Relaxed structures: R3c BaB2O4(11-20) on C2/m Ga2O3(100)

1 cell of BaB2O4(11-20) on 5 of Ga2O3(100), with [1-10-1] along [02-1]; the film is strained by +1.7% and −3.6% in the plane and +0.0% along its normal. The learned potential PET-MAD placed the film on the substrate, for up to three pairs of terminations. DFT then relaxed up to 6 Å on each side of the interface, with the rest of the substrate held and the rest of the film rigid, and the same atoms of each slab alone.

The strained slab of R3c BaB2O4(11-20) alone (36 B, 18 Ba and 72 O atoms), relaxed in r2SCAN+rVV10:
126
Lattice="-6.0793 5.807 0 -9.119 -5.807 0 0 0 32" pbc="T T F"
O -8.062 -1.918 7.069
Ba -10.509 -1.23 7.477
O -8.487 0.961 7.537
O -10.228 -3.943 7.811
Ba -3.447 0.979 7.788
O -2.236 -1.303 8.137
Ba -10.24 2.721 8.155
B -7.735 -1.832 8.309
O -5.96 3.946 8.319
O -7.998 -4.733 8.394
O -12.739 -2.343 8.608
B -7.758 1.097 8.619
B -9.295 -4.303 8.684
O -6.368 0.88 8.781
B -7.201 4.305 8.84
O -6.469 -2.06 8.881
O -11.783 0.688 9.05
B -4.804 3.845 9.092
O -8.727 -1.505 9.314
B -13.055 0.985 9.335
O -8.44 1.554 9.796
B -5.693 1.05 10.007
O -9.624 -4.246 10.068
O -4.39 0.806 10.141
B -6.162 -1.953 10.24
O -7.258 4.431 10.244
O -4.921 4.09 10.488
O -7.335 -4.526 10.683
O -4.966 -2.343 10.659
B -8.487 -1.287 10.662
B -7.831 1.788 11.028
B -8.654 -4.246 11.087
O -7.149 -1.434 11.083
O -6.448 1.525 11.08
B -6.161 4.308 11.113
Ba -11.568 -2.764 11.399
O -9.446 -1.016 11.531
Ba -3.191 -0.948 12.018
Ba -10.935 1.11 11.971
O -8.484 2.191 12.096
O -9.002 -3.94 12.324
O -6.353 4.391 12.425
O -3.315 1.491 13.28
O -12.047 -1.032 13.377
Ba -7.802 -1.73 13.744
Ba -6.161 1.988 13.696
O -5.259 -0.817 13.88
O -6.383 -3.902 14.214
Ba -14.546 0.125 14.282
B -11.618 -1.216 14.611
O -10.197 1.429 14.631
B -3.043 1.508 14.57
O -3.137 -1.479 14.689
O -10.306 -1.595 14.936
B -4.48 -1.095 14.905
O -7.967 0.693 15.041
O -1.791 1.201 15.111
B -11.489 1.74 15.086
B -9.137 1.104 15.48
O -4.057 1.813 15.5
O -7.018 3.832 15.493
O -12.478 -1.011 15.72
B -8.287 4.102 15.714
B -9.807 -1.705 16.257
O -4.88 -1.012 16.251
O -8.538 -1.976 16.476
B -1.539 1.107 16.495
O -11.654 1.814 16.474
O -9.487 -5.11 16.932
O -9.388 1.202 16.863
B -3.894 1.74 16.888
O -2.705 -1.596 17.034
B -12.083 -1.095 17.067
O -10.74 -1.48 17.278
O -2.6 1.431 17.342
B -4.018 -1.217 17.357
B -10.641 1.508 17.404
Ba -6.942 0.124 17.688
O -4.865 1.902 17.762
O -12.859 -0.819 18.095
Ba -6.282 4.076 18.228
Ba -7.681 -3.818 18.272
O -4.443 -1.037 18.593
O -10.913 1.487 18.694
O -7.874 -1.413 19.549
O -7.487 1.871 19.646
O -10.003 -3.621 19.893
Ba -10.814 -0.959 19.961
Ba -3.345 1.117 20.007
O -1.847 -1.006 20.436
Ba -10.076 3.031 20.578
O -7.95 -4.313 20.853
B -9.326 -4.018 20.949
B -7.696 -1.476 20.863
B -7.133 1.591 20.887
O -5.644 4.334 20.905
O -5.824 1.267 21.296
B -6.976 4.545 21.317
O -12.576 -2.344 21.361
O -6.474 -1.724 21.51
O -8.799 -1.306 21.716
O -11.926 0.872 21.767
B -4.656 3.853 21.771
B -13.227 1.091 21.921
O -8.092 1.65 21.913
O -9.888 -4.207 22.208
B -5.472 0.992 22.652
O -7.217 4.41 22.677
B -6.381 -1.934 22.915
O -4.204 0.697 22.946
B -8.778 -1.45 23.122
O -4.97 3.786 23.134
O -7.781 -4.845 23.173
B -7.788 1.538 23.3
B -9.165 -4.617 23.383
O -5.208 -2.318 23.419
O -6.498 1.08 23.588
O -7.548 -1.805 23.662
B -6.245 4.04 23.684
O -9.907 -1.265 23.797
Ba -11.753 -3.122 23.852
Ba -11.117 0.993 24.195
O -8.739 1.875 24.16
O -9.835 -4.707 24.496
Ba -2.976 -1.25 24.485
O -6.609 3.931 24.912
